Relaxed crystal structures

Na2CrO4 (Fd-3m), relaxed in PBE+U:
{"group": "Fd-3m", "origin": 2, "cell": {"a": 8.987}, "sites": [["Na", "16d", 0.5, 0.5, 0.5], ["Cr", "8a", 0.125, 0.125, 0.125], ["O", "32e", 0.2318, 0.2318, 0.2318]]}

Na2CrO4 (Cmcm), relaxed in PBE+U:
{"group": "Cmcm", "cell": {"a": 5.99, "b": 9.368, "c": 7.164}, "sites": [["Na", "4c", 0, 0.1816, 0.25], ["Na", "4b", 0, 0.5, 0], ["Cr", "4c", 0, 0.8533, 0.25], ["O", "8g", 0.2258, 0.9572, 0.25], ["O", "8f", 0, 0.751, 0.0633]]}

Cs2Cr2O5 (I213), relaxed in r2SCAN+U:
{"group": "I2_13", "cell": {"a": 8.966}, "sites": [["Cs", "8a", 0.4771, 0.4771, 0.4771], ["Cr", "8a", 0.1945, 0.1945, 0.1945], ["O", "8a", 0.3, 0.3, 0.3], ["O", "12b", 0.2074, 0, 0.25]]}
